Relaxed structures: Fr2RbBiF6

One point defect at a time was put into Fr2RbBiF6: Fr-on-Rb antisite; Rb-on-Fr antisite. The perfect cell has 40 atoms. Its lattice was held, and the atoms relaxed.

Fr2RbBiF6 (Fm-3m), relaxed in r2SCAN (VASP):
{"group": "Fm-3m", "cell": {"a": 9.853}, "sites": [["Bi", "4b", 0, 0, 0.5], ["F", "24e", 0, 0, 0.2706], ["Fr", "8c", 0.25, 0.25, 0.25], ["Rb", "4a", 0, 0, 0]]}

Fr2RbBiF6 (Fm-3m), relaxed in PBEsol (VASP):
{"group": "Fm-3m", "cell": {"a": 9.809}, "sites": [["Bi", "4b", 0, 0, 0.5], ["F", "24e", 0, 0, 0.2701], ["Fr", "8c", 0.25, 0.25, 0.25], ["Rb", "4a", 0, 0, 0]]}

A neutral Fr-on-Rb antisite in Fr2RbBiF6 (Fm-3m), 40-atom cell, relaxed in r2SCAN (VASP):
{"group": "Pm-3m", "cell": {"a": 9.853}, "sites": [["Bi", "1b", 0.5, 0.5, 0.5], ["Bi", "3d", 0, 0, 0.5], ["F", "6e", 0, 0, 0.2757], ["F", "6f", 0.2707, 0.5, 0.5], ["F", "12h", 0, 0.23, 0.5], ["Fr", "1a", 0, 0, 0], ["Fr", "8g", 0.2513, 0.2513, 0.2513], ["Rb", "3c", 0, 0.5, 0.5]]}

A neutral Rb-on-Fr antisite in Fr2RbBiF6 (Fm-3m), 40-atom cell, relaxed in r2SCAN (VASP) (doubtful: the cell's symmetry or starting geometry may have kept it from a lower structure):
{"group": "P-43m", "cell": {"a": 9.853}, "sites": [["Bi", "4e", 0.2482, 0.2482, 0.2482], ["F", "12i", 0.0204, 0.2449, 0.2449], ["F", "12i", 0.2471, 0.2471, 0.4793], ["Fr", "1b", 0.5, 0.5, 0.5], ["Fr", "3c", 0, 0.5, 0.5], ["Fr", "3d", 0, 0, 0.5], ["Rb", "1a", 0, 0, 0], ["Rb", "4e", 0.2497, 0.2497, 0.7503]]}

A neutral Rb-on-Fr antisite in Fr2RbBiF6 (Fm-3m), 40-atom cell, relaxed in PBEsol (VASP) (doubtful: the cell's symmetry or starting geometry may have kept it from a lower structure):
{"group": "P-43m", "cell": {"a": 9.809}, "sites": [["Bi", "4e", 0.2489, 0.2489, 0.2489], ["F", "12i", 0.0199, 0.2462, 0.2462], ["F", "12i", 0.2484, 0.2484, 0.4796], ["Fr", "1b", 0.5, 0.5, 0.5], ["Fr", "3c", 0, 0.5, 0.5], ["Fr", "3d", 0, 0, 0.5], ["Rb", "1a", 0, 0, 0], ["Rb", "4e", 0.2498, 0.2498, 0.7502]]}
